Relaxed structures from a DFT study of an adlayer of atomic H on Si-terminated TiSi(210) (axes b < c < a)

They can include metastable forms and reference structures, such as a clean host or a free molecule. Learned potentials proposed many of the starting structures, and made any amorphous part.

A slab (H14Si32Ti32), relaxed in rev-vdW-DF2 with the first 36 atoms held:
78
Lattice="10.9641 0 0 -4.5495 8.8918 0 0 0 22.5" pbc="T T F"
Si -0.157 1.901 6
Si 4.657 3.206 6
Si -2.432 6.347 6
Si 2.382 7.652 6
Ti 2.087 3.151 6.142
Ti 6.984 4.295 6.142
Ti -0.188 7.597 6.142
Ti 4.709 8.741 6.142
Ti 1.447 0.019 6.636
Ti 6.344 1.162 6.636
Ti -0.828 4.465 6.636
Ti 4.069 5.608 6.636
Si 3.774 1.107 6.778
Si 8.588 2.413 6.778
Si 1.499 5.553 6.778
Si 6.313 6.859 6.778
Si 8.401 0.67 8.426
Si 2.251 1.975 8.426
Si 6.126 5.116 8.426
Si -0.024 6.421 8.426
Ti -0.319 1.92 8.568
Ti 4.578 3.064 8.568
Ti -2.594 6.366 8.568
Ti 2.303 7.51 8.568
Ti 7.73 3.234 9.062
Ti 1.663 4.377 9.062
Ti 5.455 7.68 9.062
Ti -0.612 8.823 9.062
Si 6.182 1.181 9.204
Si -0.907 4.322 9.204
Si 3.907 5.627 9.204
Si -3.182 8.768 9.204
Si -0.155 0.744 10.852
Si 3.72 3.885 10.852
Si -2.43 5.19 10.852
Si 1.445 8.331 10.852
Ti 8.227 0.694 11.013
Ti 2.158 1.826 11.021
Ti 5.959 5.135 10.976
Ti -0.101 6.262 10.993
Ti 5.33 2.001 11.548
Ti 3.041 6.429 11.514
Ti -3.014 7.603 11.509
Ti -0.755 3.138 11.589
Si 7.629 3.122 11.622
Si 1.499 4.368 11.585
Si 5.376 7.532 11.574
Si -0.762 8.844 11.611
Si 3.857 8.38 13.244
Si 1.303 2.671 13.336
Si 6.082 4.032 13.31
Si -0.948 7.101 13.253
Ti -0.273 0.533 13.384
Ti 3.514 3.871 13.354
Ti -2.485 5.035 13.438
Ti 1.282 8.319 13.398
Ti 7.796 1.949 13.807
Ti 0.766 5.269 13.765
Ti 5.579 6.489 13.835
Ti 2.974 0.72 13.863
Si 3.092 6.29 14.112
Si -3.093 7.596 14.123
Si 5.175 2.001 14.222
Si -0.895 3.163 14.306
H 1.16 1.244 14.444
H 7.221 0.218 14.463
H -0.992 5.073 14.643
H 9.408 1.28 14.651
H 4.654 0.304 14.755
H 8.326 3.553 14.773
H 2.391 4.751 14.752
H 7.418 6.108 14.836
H 1.573 6.843 14.794
H 6.184 8.058 14.806
H 6.414 2.065 15.264
H 4.168 6.454 15.312
H -2.33 8.349 15.323
H -0.435 3.087 15.729

A slab (H14Si32Ti32), relaxed in rev-vdW-DF2 with the first 36 atoms held:
78
Lattice="10.9641 0 0 -4.5495 8.8918 0 0 0 22.5" pbc="T T F"
Si -0.157 1.901 6
Si 4.657 3.206 6
Si -2.432 6.347 6
Si 2.382 7.652 6
Ti 2.087 3.151 6.142
Ti 6.984 4.295 6.142
Ti -0.188 7.597 6.142
Ti 4.709 8.741 6.142
Ti 1.447 0.019 6.636
Ti 6.344 1.162 6.636
Ti -0.828 4.465 6.636
Ti 4.069 5.608 6.636
Si 3.774 1.107 6.778
Si 8.588 2.413 6.778
Si 1.499 5.553 6.778
Si 6.313 6.859 6.778
Si 8.401 0.67 8.426
Si 2.251 1.975 8.426
Si 6.126 5.116 8.426
Si -0.024 6.421 8.426
Ti -0.319 1.92 8.568
Ti 4.578 3.064 8.568
Ti -2.594 6.366 8.568
Ti 2.303 7.51 8.568
Ti 7.73 3.234 9.062
Ti 1.663 4.377 9.062
Ti 5.455 7.68 9.062
Ti -0.612 8.823 9.062
Si 6.182 1.181 9.204
Si -0.907 4.322 9.204
Si 3.907 5.627 9.204
Si -3.182 8.768 9.204
Si -0.155 0.744 10.852
Si 3.72 3.885 10.852
Si -2.43 5.19 10.852
Si 1.445 8.331 10.852
Ti 8.23 0.685 10.993
Ti 2.162 1.825 10.992
Ti 5.95 5.123 11.001
Ti -0.11 6.276 10.995
Ti 5.325 2.006 11.541
Ti -0.743 3.154 11.53
Ti 3.059 6.448 11.534
Ti -3.005 7.596 11.541
Si 7.649 3.092 11.603
Si 1.508 4.401 11.604
Si 5.384 7.535 11.598
Si -0.771 8.843 11.605
Si 1.319 2.633 13.252
Si 6.14 4.004 13.292
Si -0.927 7.094 13.286
Si 3.847 8.412 13.253
Ti -0.267 0.57 13.399
Ti 3.521 3.883 13.403
Ti -2.504 5.031 13.38
Ti 1.267 8.357 13.382
Ti 2.957 0.689 13.861
Ti 7.793 2.004 13.859
Ti 0.686 5.112 13.864
Ti 5.466 6.452 13.858
Si 5.258 1.893 14.131
Si -0.881 3.135 14.127
Si 2.874 6.401 14.213
Si -3.144 7.488 14.216
H 7.202 0.233 14.465
H 1.183 1.246 14.455
H 4.904 4.689 14.462
H -1.076 5.67 14.467
H 4.641 0.309 14.791
H 9.618 1.603 14.808
H 3.746 2.409 14.81
H 8.458 3.578 14.797
H 2.355 4.723 14.783
H 6.135 8.038 14.779
H 6.281 2.12 15.339
H -0.081 3.809 15.334
H 4.063 6.559 15.296
H -2.339 8.386 15.303

A slab (H14Si32Ti32), relaxed in rev-vdW-DF2 with the first 36 atoms held:
78
Lattice="10.9641 0 0 -4.5495 8.8918 0 0 0 22.5" pbc="T T F"
Si -0.157 1.901 6
Si 4.657 3.206 6
Si -2.432 6.347 6
Si 2.382 7.652 6
Ti 2.087 3.151 6.142
Ti 6.984 4.295 6.142
Ti -0.188 7.597 6.142
Ti 4.709 8.741 6.142
Ti 1.447 0.019 6.636
Ti 6.344 1.162 6.636
Ti -0.828 4.465 6.636
Ti 4.069 5.608 6.636
Si 3.774 1.107 6.778
Si 8.588 2.413 6.778
Si 1.499 5.553 6.778
Si 6.313 6.859 6.778
Si 8.401 0.67 8.426
Si 2.251 1.975 8.426
Si 6.126 5.116 8.426
Si -0.024 6.421 8.426
Ti -0.319 1.92 8.568
Ti 4.578 3.064 8.568
Ti -2.594 6.366 8.568
Ti 2.303 7.51 8.568
Ti 7.73 3.234 9.062
Ti 1.663 4.377 9.062
Ti 5.455 7.68 9.062
Ti -0.612 8.823 9.062
Si 6.182 1.181 9.204
Si -0.907 4.322 9.204
Si 3.907 5.627 9.204
Si -3.182 8.768 9.204
Si -0.155 0.744 10.852
Si 3.72 3.885 10.852
Si -2.43 5.19 10.852
Si 1.445 8.331 10.852
Ti 8.233 0.687 10.988
Ti 2.168 1.817 11.004
Ti 5.951 5.138 11.008
Ti -0.1 6.27 10.991
Ti 5.313 1.983 11.523
Ti -0.733 3.157 11.519
Ti 3.069 6.446 11.533
Ti -3.037 7.599 11.514
Si 7.643 3.09 11.584
Si 1.519 4.398 11.597
Si 5.355 7.566 11.628
Si -0.775 8.796 11.627
Si 1.332 2.651 13.283
Si 6.12 3.953 13.273
Si -0.972 6.987 13.285
Si 3.801 8.481 13.331
Ti -0.272 0.619 13.413
Ti 3.542 3.861 13.403
Ti 8.368 5.033 13.361
Ti 1.237 8.206 13.41
Ti 7.844 2.054 13.842
Ti 0.784 5.192 13.843
Ti 5.564 6.441 13.847
Ti 2.976 0.704 13.858
Si 5.329 1.805 14.099
Si -0.848 3.266 14.116
Si -3.114 7.597 14.11
Si 3.022 6.387 14.167
H 4.943 4.665 14.449
H 1.199 1.268 14.473
H 0.554 6.911 14.648
H 4.651 0.251 14.759
H 9.691 1.766 14.833
H 3.88 2.371 14.831
H 8.447 3.654 14.784
H 2.447 4.797 14.812
H 7.386 6.106 14.826
H 6.17 8.056 14.771
H 6.416 1.967 15.292
H -0.105 4.071 15.309
H 4.147 6.536 15.309
H -2.329 8.361 15.302

A slab (H16Si32Ti32), relaxed in rev-vdW-DF2 with the first 36 atoms held:
80
Lattice="10.9641 0 0 -4.5495 8.8918 0 0 0 22.5" pbc="T T F"
Si -0.157 1.901 6
Si 4.657 3.206 6
Si -2.432 6.347 6
Si 2.382 7.652 6
Ti 2.087 3.151 6.142
Ti 6.984 4.295 6.142
Ti -0.188 7.597 6.142
Ti 4.709 8.741 6.142
Ti 1.447 0.019 6.636
Ti 6.344 1.162 6.636
Ti -0.828 4.465 6.636
Ti 4.069 5.608 6.636
Si 3.774 1.107 6.778
Si 8.588 2.413 6.778
Si 1.499 5.553 6.778
Si 6.313 6.859 6.778
Si 8.401 0.67 8.426
Si 2.251 1.975 8.426
Si 6.126 5.116 8.426
Si -0.024 6.421 8.426
Ti -0.319 1.92 8.568
Ti 4.578 3.064 8.568
Ti -2.594 6.366 8.568
Ti 2.303 7.51 8.568
Ti 7.73 3.234 9.062
Ti 1.663 4.377 9.062
Ti 5.455 7.68 9.062
Ti -0.612 8.823 9.062
Si 6.182 1.181 9.204
Si -0.907 4.322 9.204
Si 3.907 5.627 9.204
Si -3.182 8.768 9.204
Si -0.155 0.744 10.852
Si 3.72 3.885 10.852
Si -2.43 5.19 10.852
Si 1.445 8.331 10.852
Ti 8.233 0.681 10.997
Ti 2.15 1.832 11.016
Ti 5.952 5.122 10.987
Ti -0.105 6.271 10.995
Ti 5.329 1.999 11.53
Ti 3.06 6.44 11.506
Ti -3.026 7.607 11.495
Si 7.66 3.091 11.597
Ti -0.738 3.152 11.576
Si 1.51 4.397 11.597
Si 5.382 7.528 11.583
Si -0.774 8.848 11.602
Si -0.994 7.11 13.218
Si 3.857 8.395 13.227
Si 1.29 2.693 13.32
Si 6.145 3.983 13.254
Ti -0.274 0.565 13.386
Ti 3.534 3.882 13.407
Ti -2.488 5.045 13.434
Ti 1.264 8.271 13.439
Ti 2.948 0.741 13.85
Ti 7.816 1.977 13.826
Ti 0.765 5.319 13.785
Ti 5.566 6.46 13.846
Si 5.271 1.876 14.111
Si 3.052 6.353 14.14
Si -3.105 7.605 14.115
Si -0.875 3.189 14.316
H 4.953 4.681 14.443
H 7.219 0.214 14.464
H 1.16 1.291 14.464
H -0.985 5.107 14.638
H 9.412 1.277 14.679
H 0.697 6.965 14.729
H 4.637 0.305 14.772
H 3.803 2.424 14.827
H 8.366 3.559 14.799
H 2.422 4.786 14.793
H 7.402 6.109 14.836
H 6.169 8.053 14.785
H 6.313 2.093 15.306
H 4.119 6.564 15.321
H -2.34 8.393 15.305
H -0.413 3.117 15.739

A slab (H16Si32Ti32), relaxed in rev-vdW-DF2 with the first 36 atoms held:
80
Lattice="10.9641 0 0 -4.5495 8.8918 0 0 0 22.5" pbc="T T F"
Si -0.157 1.901 6
Si 4.657 3.206 6
Si -2.432 6.347 6
Si 2.382 7.652 6
Ti 2.087 3.151 6.142
Ti 6.984 4.295 6.142
Ti -0.188 7.597 6.142
Ti 4.709 8.741 6.142
Ti 1.447 0.019 6.636
Ti 6.344 1.162 6.636
Ti -0.828 4.465 6.636
Ti 4.069 5.608 6.636
Si 3.774 1.107 6.778
Si 8.588 2.413 6.778
Si 1.499 5.553 6.778
Si 6.313 6.859 6.778
Si 8.401 0.67 8.426
Si 2.251 1.975 8.426
Si 6.126 5.116 8.426
Si -0.024 6.421 8.426
Ti -0.319 1.92 8.568
Ti 4.578 3.064 8.568
Ti -2.594 6.366 8.568
Ti 2.303 7.51 8.568
Ti 7.73 3.234 9.062
Ti 1.663 4.377 9.062
Ti 5.455 7.68 9.062
Ti -0.612 8.823 9.062
Si 6.182 1.181 9.204
Si -0.907 4.322 9.204
Si 3.907 5.627 9.204
Si -3.182 8.768 9.204
Si -0.155 0.744 10.852
Si 3.72 3.885 10.852
Si -2.43 5.19 10.852
Si 1.445 8.331 10.852
Ti 8.219 0.673 11.019
Ti 2.167 1.825 10.991
Ti 5.962 5.145 11.007
Ti -0.115 6.275 11.02
Ti 5.321 2.01 11.531
Ti -0.728 3.151 11.528
Ti -3.017 7.598 11.543
Si 7.665 3.079 11.594
Si 1.515 4.4 11.611
Ti 3.057 6.45 11.602
Si 5.385 7.591 11.568
Si -0.766 8.841 11.573
H 4.513 5.493 12.444
Si 1.387 2.676 13.281
Si 6.184 3.917 13.26
Si -1.001 7.151 13.29
Si 3.875 8.368 13.325
Ti -0.196 0.556 13.443
Ti 3.625 4.008 13.41
Ti -2.521 5.017 13.375
Ti 1.219 8.383 13.395
Ti 5.646 6.4 13.707
Ti 3.061 0.802 13.764
Ti 7.824 1.96 13.849
Ti 0.687 5.219 13.826
Si -0.821 3.15 14.113
Si 5.224 2.031 14.242
Si -3.108 7.617 14.334
Si 2.935 6.368 14.422
H 7.203 0.213 14.468
H -1.099 5.736 14.454
H 1.315 0.609 14.599
H 4.438 5.225 14.67
H 7.189 5.752 14.655
H 1.125 6.908 14.691
H 4.634 0.293 14.77
H 8.456 3.592 14.763
H 6.093 7.997 14.771
H 9.748 1.678 14.858
H 2.227 4.807 14.875
H 6.46 2.075 15.306
H -0.06 3.933 15.291
H 3.179 6.792 15.835
H -2.71 7.551 15.778

A slab (H16Si32Ti32), relaxed in rev-vdW-DF2 with the first 36 atoms held:
80
Lattice="10.9641 0 0 -4.5495 8.8918 0 0 0 22.5" pbc="T T F"
Si -0.157 1.901 6
Si 4.657 3.206 6
Si -2.432 6.347 6
Si 2.382 7.652 6
Ti 2.087 3.151 6.142
Ti 6.984 4.295 6.142
Ti -0.188 7.597 6.142
Ti 4.709 8.741 6.142
Ti 1.447 0.019 6.636
Ti 6.344 1.162 6.636
Ti -0.828 4.465 6.636
Ti 4.069 5.608 6.636
Si 3.774 1.107 6.778
Si 8.588 2.413 6.778
Si 1.499 5.553 6.778
Si 6.313 6.859 6.778
Si 8.401 0.67 8.426
Si 2.251 1.975 8.426
Si 6.126 5.116 8.426
Si -0.024 6.421 8.426
Ti -0.319 1.92 8.568
Ti 4.578 3.064 8.568
Ti -2.594 6.366 8.568
Ti 2.303 7.51 8.568
Ti 7.73 3.234 9.062
Ti 1.663 4.377 9.062
Ti 5.455 7.68 9.062
Ti -0.612 8.823 9.062
Si 6.182 1.181 9.204
Si -0.907 4.322 9.204
Si 3.907 5.627 9.204
Si -3.182 8.768 9.204
Si -0.155 0.744 10.852
Si 3.72 3.885 10.852
Si -2.43 5.19 10.852
Si 1.445 8.331 10.852
Ti 8.229 0.68 10.996
Ti 2.161 1.829 10.994
Ti 5.954 5.126 10.996
Ti -0.113 6.275 10.994
Ti 5.331 2.003 11.526
Ti -0.736 3.155 11.525
Ti 3.056 6.449 11.526
Ti -3.011 7.6 11.525
Si 7.657 3.088 11.6
Si 1.506 4.405 11.603
Si 5.383 7.534 11.6
Si -0.769 8.851 11.603
Si 1.337 2.652 13.258
Si 6.14 3.982 13.26
Si -0.938 7.098 13.258
Si 3.865 8.428 13.26
Ti -0.255 0.608 13.403
Ti 3.553 3.877 13.407
Ti -2.53 5.054 13.403
Ti 1.279 8.322 13.407
Ti 2.986 0.715 13.863
Ti 7.808 2.008 13.861
Ti 0.711 5.161 13.863
Ti 5.533 6.454 13.861
Si 5.28 1.891 14.119
Si -0.856 3.171 14.121
Si 3.005 6.338 14.119
Si -3.131 7.617 14.121
H 7.214 0.237 14.477
H 1.206 1.264 14.477
H 4.939 4.684 14.477
H -1.069 5.71 14.477
H 4.674 0.308 14.789
H 9.65 1.648 14.82
H 3.778 2.413 14.824
H 8.467 3.611 14.79
H 2.399 4.754 14.788
H 7.376 6.093 14.82
H 1.503 6.859 14.825
H 6.192 8.057 14.79
H 6.319 2.116 15.324
H -0.069 3.883 15.327
H 4.044 6.562 15.324
H -2.343 8.329 15.327

A slab (H20Si32Ti32), relaxed in rev-vdW-DF2 with the first 36 atoms held:
84
Lattice="10.9641 0 0 -4.5495 8.8918 0 0 0 22.5" pbc="T T F"
Si -0.157 1.901 6
Si 4.657 3.206 6
Si -2.432 6.347 6
Si 2.382 7.652 6
Ti 2.087 3.151 6.142
Ti 6.984 4.295 6.142
Ti -0.188 7.597 6.142
Ti 4.709 8.741 6.142
Ti 1.447 0.019 6.636
Ti 6.344 1.162 6.636
Ti -0.828 4.465 6.636
Ti 4.069 5.608 6.636
Si 3.774 1.107 6.778
Si 8.588 2.413 6.778
Si 1.499 5.553 6.778
Si 6.313 6.859 6.778
Si 8.401 0.67 8.426
Si 2.251 1.975 8.426
Si 6.126 5.116 8.426
Si -0.024 6.421 8.426
Ti -0.319 1.92 8.568
Ti 4.578 3.064 8.568
Ti -2.594 6.366 8.568
Ti 2.303 7.51 8.568
Ti 7.73 3.234 9.062
Ti 1.663 4.377 9.062
Ti 5.455 7.68 9.062
Ti -0.612 8.823 9.062
Si 6.182 1.181 9.204
Si -0.907 4.322 9.204
Si 3.907 5.627 9.204
Si -3.182 8.768 9.204
Si -0.155 0.744 10.852
Si 3.72 3.885 10.852
Si -2.43 5.19 10.852
Si 1.445 8.331 10.852
Ti 8.221 0.701 11.02
Ti 2.173 1.809 11.018
Ti 5.947 5.147 11.02
Ti -0.101 6.255 11.018
Si 7.695 3.135 11.626
Si 1.563 4.405 11.627
Si 5.42 7.58 11.626
Si -0.712 8.851 11.627
Ti 5.336 2.046 11.671
Ti -0.698 3.129 11.67
Ti 3.061 6.492 11.671
Ti -2.973 7.575 11.67
H 1.625 0.468 12.456
H 6.816 1.042 12.457
H -0.649 4.914 12.456
H 4.541 5.488 12.457
Si 1.461 2.772 13.333
Si 6.312 4.009 13.336
Si -0.814 7.218 13.333
Si 4.038 8.455 13.336
Ti -0.077 0.682 13.362
Ti 3.717 3.98 13.366
Ti -2.352 5.128 13.363
Ti 1.442 8.426 13.367
Ti 2.88 0.678 13.908
Ti 7.718 1.939 13.908
Ti 0.606 5.125 13.908
Ti 5.444 6.385 13.908
Si 5.087 2.001 14.334
Si -0.885 2.95 14.337
Si 2.812 6.447 14.334
Si -3.16 7.396 14.337
H 6.85 0.471 14.668
H 1.181 0.828 14.669
H 4.575 4.917 14.668
H -1.094 5.275 14.668
H -0.415 1.523 14.99
H 4.204 3.208 14.993
H -2.691 5.969 14.99
H 1.929 7.654 14.993
H 4.217 0.976 15.296
H 6.304 2.321 15.325
H 8.743 2.827 15.305
H 0.087 3.749 15.327
H 1.941 5.422 15.296
H 4.029 6.766 15.325
H 6.468 7.273 15.305
H -2.187 8.194 15.328

A slab (H20Si32Ti32), relaxed in rev-vdW-DF2 with the first 36 atoms held:
84
Lattice="10.9641 0 0 -4.5495 8.8918 0 0 0 22.5" pbc="T T F"
Si -0.157 1.901 6
Si 4.657 3.206 6
Si -2.432 6.347 6
Si 2.382 7.652 6
Ti 2.087 3.151 6.142
Ti 6.984 4.295 6.142
Ti -0.188 7.597 6.142
Ti 4.709 8.741 6.142
Ti 1.447 0.019 6.636
Ti 6.344 1.162 6.636
Ti -0.828 4.465 6.636
Ti 4.069 5.608 6.636
Si 3.774 1.107 6.778
Si 8.588 2.413 6.778
Si 1.499 5.553 6.778
Si 6.313 6.859 6.778
Si 8.401 0.67 8.426
Si 2.251 1.975 8.426
Si 6.126 5.116 8.426
Si -0.024 6.421 8.426
Ti -0.319 1.92 8.568
Ti 4.578 3.064 8.568
Ti -2.594 6.366 8.568
Ti 2.303 7.51 8.568
Ti 7.73 3.234 9.062
Ti 1.663 4.377 9.062
Ti 5.455 7.68 9.062
Ti -0.612 8.823 9.062
Si 6.182 1.181 9.204
Si -0.907 4.322 9.204
Si 3.907 5.627 9.204
Si -3.182 8.768 9.204
Si -0.155 0.744 10.852
Si 3.72 3.885 10.852
Si -2.43 5.19 10.852
Si 1.445 8.331 10.852
Ti 8.209 0.709 11.047
Ti 2.173 1.795 11.049
Ti 5.935 5.155 11.047
Ti -0.102 6.241 11.049
Ti 5.277 1.962 11.55
Ti -0.799 3.133 11.551
Si 7.561 3.141 11.579
Si 1.493 4.292 11.581
Ti 3.003 6.408 11.55
Ti -3.074 7.579 11.551
Si 5.286 7.587 11.579
Si -0.781 8.738 11.581
H 9.329 1.604 12.432
H 3.554 2.175 12.438
H 7.054 6.05 12.432
H 1.279 6.621 12.439
Ti -0.225 0.54 13.409
Si 1.198 2.715 13.361
Si 6.114 3.826 13.365
Ti 3.517 3.941 13.411
Ti -2.5 4.986 13.409
Si -1.076 7.161 13.361
Si 3.839 8.272 13.365
Ti 1.243 8.387 13.411
Ti 3.025 0.889 13.711
Ti 7.976 1.925 13.709
Ti 0.75 5.335 13.711
Ti 5.701 6.371 13.708
Si 5.322 1.882 14.479
Si -0.84 3.205 14.475
Si 3.047 6.328 14.48
Si -3.115 7.651 14.475
H 1.311 0.574 14.628
H 6.717 0.724 14.633
H -0.964 5.02 14.628
H 4.442 5.17 14.633
H 9.541 1.385 14.695
H 3.504 2.476 14.694
H 7.266 5.831 14.695
H 1.23 6.922 14.694
H 4.519 0.25 14.781
H 8.333 3.513 14.778
H 2.245 4.696 14.78
H 6.058 7.959 14.777
H 5.47 2.172 15.939
H -0.513 3.16 15.933
H 3.195 6.618 15.94
H -2.788 7.606 15.934

A slab (H20Si32Ti32), relaxed in rev-vdW-DF2 with the first 36 atoms held:
84
Lattice="10.9641 0 0 -4.5495 8.8918 0 0 0 22.5" pbc="T T F"
Si -0.157 1.901 6
Si 4.657 3.206 6
Si -2.432 6.347 6
Si 2.382 7.652 6
Ti 2.087 3.151 6.142
Ti 6.984 4.295 6.142
Ti -0.188 7.597 6.142
Ti 4.709 8.741 6.142
Ti 1.447 0.019 6.636
Ti 6.344 1.162 6.636
Ti -0.828 4.465 6.636
Ti 4.069 5.608 6.636
Si 3.774 1.107 6.778
Si 8.588 2.413 6.778
Si 1.499 5.553 6.778
Si 6.313 6.859 6.778
Si 8.401 0.67 8.426
Si 2.251 1.975 8.426
Si 6.126 5.116 8.426
Si -0.024 6.421 8.426
Ti -0.319 1.92 8.568
Ti 4.578 3.064 8.568
Ti -2.594 6.366 8.568
Ti 2.303 7.51 8.568
Ti 7.73 3.234 9.062
Ti 1.663 4.377 9.062
Ti 5.455 7.68 9.062
Ti -0.612 8.823 9.062
Si 6.182 1.181 9.204
Si -0.907 4.322 9.204
Si 3.907 5.627 9.204
Si -3.182 8.768 9.204
Si -0.155 0.744 10.852
Si 3.72 3.885 10.852
Si -2.43 5.19 10.852
Si 1.445 8.331 10.852
Ti 8.218 0.704 11.091
Ti 2.17 1.805 11.096
Ti 5.943 5.15 11.091
Ti -0.105 6.251 11.096
Ti 5.327 2.002 11.522
Ti -0.74 3.15 11.526
Ti 3.052 6.448 11.522
Ti -3.014 7.596 11.526
Si 7.614 3.184 11.627
Si 1.558 4.313 11.628
Si 5.34 7.63 11.627
Si -0.717 8.759 11.628
H 1.585 0.413 12.521
H 6.741 1.044 12.521
H 9.402 1.596 12.494
H 3.598 2.242 12.499
H -0.69 4.859 12.521
H 4.466 5.489 12.521
H 7.127 6.042 12.494
H 1.323 6.688 12.499
Ti -0.159 0.597 13.406
Ti 3.604 3.965 13.407
Ti -2.434 5.043 13.406
Ti 1.329 8.411 13.407
Si 1.166 2.874 13.569
Si 6.223 3.702 13.575
Si -1.109 7.32 13.569
Si 3.948 8.148 13.575
Ti 2.985 0.981 13.721
Ti 8.021 1.838 13.717
Ti 0.71 5.426 13.721
Ti 5.746 6.284 13.717
H 1.313 0.545 14.696
H 6.696 0.743 14.704
H 9.58 1.394 14.75
Si 5.26 1.795 14.719
H 3.534 2.51 14.746
Si -0.946 3.206 14.704
H -0.961 4.991 14.697
H 4.421 5.189 14.704
H 7.305 5.84 14.75
Si 2.985 6.24 14.719
H 1.259 6.956 14.746
Si -3.221 7.652 14.704
H 5.398 2.102 16.183
H -0.606 3.144 16.166
H 3.123 6.548 16.183
H -2.881 7.59 16.166

A slab (H20Si32Ti32), relaxed in rev-vdW-DF2 with the first 36 atoms held:
84
Lattice="10.9641 0 0 -4.5495 8.8918 0 0 0 22.5" pbc="T T F"
Si -0.157 1.901 6
Si 4.657 3.206 6
Si -2.432 6.347 6
Si 2.382 7.652 6
Ti 2.087 3.151 6.142
Ti 6.984 4.295 6.142
Ti -0.188 7.597 6.142
Ti 4.709 8.741 6.142
Ti 1.447 0.019 6.636
Ti 6.344 1.162 6.636
Ti -0.828 4.465 6.636
Ti 4.069 5.608 6.636
Si 3.774 1.107 6.778
Si 8.588 2.413 6.778
Si 1.499 5.553 6.778
Si 6.313 6.859 6.778
Si 8.401 0.67 8.426
Si 2.251 1.975 8.426
Si 6.126 5.116 8.426
Si -0.024 6.421 8.426
Ti -0.319 1.92 8.568
Ti 4.578 3.064 8.568
Ti -2.594 6.366 8.568
Ti 2.303 7.51 8.568
Ti 7.73 3.234 9.062
Ti 1.663 4.377 9.062
Ti 5.455 7.68 9.062
Ti -0.612 8.823 9.062
Si 6.182 1.181 9.204
Si -0.907 4.322 9.204
Si 3.907 5.627 9.204
Si -3.182 8.768 9.204
Si -0.155 0.744 10.852
Si 3.72 3.885 10.852
Si -2.43 5.19 10.852
Si 1.445 8.331 10.852
Ti 8.216 0.707 11.102
Ti 2.177 1.827 11.059
Ti 5.943 5.153 11.076
Ti -0.099 6.265 11.071
Ti 5.308 1.998 11.547
Ti -0.776 3.142 11.542
Ti 3.035 6.431 11.533
Ti -3.057 7.584 11.491
Si 7.582 3.194 11.64
Si 1.508 4.303 11.643
Si 5.309 7.632 11.631
Si -0.749 8.753 11.6
H 6.715 1.035 12.53
H 9.372 1.594 12.487
H 3.571 2.19 12.495
H 4.403 5.445 12.541
H 7.006 6.025 12.518
H 1.268 6.64 12.492
H 1.486 0.012 12.816
Ti -0.192 0.559 13.392
Ti 3.601 3.923 13.376
Ti -2.464 5.071 13.401
Ti 1.291 8.385 13.393
Si 1.163 2.797 13.53
Si -1.169 7.263 13.485
Si 3.904 8.15 13.552
Ti 2.92 0.901 13.705
Ti 7.976 1.834 13.727
Si 6.223 3.741 13.669
Ti 0.688 5.404 13.773
Ti 5.604 6.25 13.767
Si -0.957 3.261 14.599
H 6.658 0.698 14.696
H 9.557 1.39 14.7
Si 5.21 1.762 14.67
H 3.47 2.459 14.695
H -1.012 5.058 14.708
H 4.201 5.2 14.731
H 0.854 7.06 14.703
H 1.184 0.086 14.767
Si 2.801 6.26 14.751
Si -3.35 7.264 14.909
H 1.499 5.192 15.368
H 6.043 6.851 15.435
H 5.338 2.082 16.133
H -0.633 3.141 16.058
H 3.039 6.711 16.156
H -2.866 7.346 16.329

A slab (H23Si32Ti32), relaxed in rev-vdW-DF2 with the first 36 atoms held:
87
Lattice="10.9641 0 0 -4.5495 8.8918 0 0 0 22.5" pbc="T T F"
Si -0.157 1.901 6
Si 4.657 3.206 6
Si -2.432 6.347 6
Si 2.382 7.652 6
Ti 2.087 3.151 6.142
Ti 6.984 4.295 6.142
Ti -0.188 7.597 6.142
Ti 4.709 8.741 6.142
Ti 1.447 0.019 6.636
Ti 6.344 1.162 6.636
Ti -0.828 4.465 6.636
Ti 4.069 5.608 6.636
Si 3.774 1.107 6.778
Si 8.588 2.413 6.778
Si 1.499 5.553 6.778
Si 6.313 6.859 6.778
Si 8.401 0.67 8.426
Si 2.251 1.975 8.426
Si 6.126 5.116 8.426
Si -0.024 6.421 8.426
Ti -0.319 1.92 8.568
Ti 4.578 3.064 8.568
Ti -2.594 6.366 8.568
Ti 2.303 7.51 8.568
Ti 7.73 3.234 9.062
Ti 1.663 4.377 9.062
Ti 5.455 7.68 9.062
Ti -0.612 8.823 9.062
Si 6.182 1.181 9.204
Si -0.907 4.322 9.204
Si 3.907 5.627 9.204
Si -3.182 8.768 9.204
Si -0.155 0.744 10.852
Si 3.72 3.885 10.852
Si -2.43 5.19 10.852
Si 1.445 8.331 10.852
Ti 8.229 0.71 11.083
Ti 2.173 1.832 11.079
Ti 5.952 5.154 11.084
Ti -0.111 6.271 11.07
Ti 5.321 2.009 11.54
Ti -0.746 3.149 11.539
Ti -3.021 7.597 11.542
Si 7.608 3.19 11.635
Si 1.55 4.366 11.645
Ti 3.047 6.459 11.562
Si 5.336 7.635 11.627
Si -0.72 8.77 11.618
H 1.579 0.384 12.537
H 9.332 1.604 12.493
H 3.534 2.188 12.488
H 4.439 5.503 12.544
H 7.051 6.035 12.482
H 6.705 1.077 12.557
H -0.719 4.803 12.553
Ti -0.155 0.629 13.367
Ti 3.628 3.946 13.373
Ti -2.442 5.069 13.37
Ti 1.342 8.42 13.371
Si 1.149 2.858 13.53
Si 6.19 3.71 13.549
Si -1.084 7.286 13.482
Si 3.923 8.174 13.523
Ti 2.942 0.944 13.774
Ti 7.979 1.844 13.787
Ti 0.64 5.379 13.783
Ti 5.708 6.289 13.774
H 1.253 0.4 14.718
H 6.548 0.77 14.734
H 9.559 1.213 14.704
Si 5.11 1.827 14.734
H 3.322 2.586 14.7
Si -0.987 3.084 14.74
H -1.057 4.863 14.735
H 4.237 5.231 14.709
H 7.271 5.64 14.706
Si 2.793 6.284 14.664
H 0.998 7.05 14.681
Si -3.242 7.516 14.702
H 3.85 0.69 15.312
H 8.324 2.743 15.315
H 1.563 5.174 15.325
H 6.076 7.218 15.286
H 3.056 6.753 16.057
H -2.765 7.453 16.115
H 5.323 2.239 16.154
H -0.536 3.017 16.162
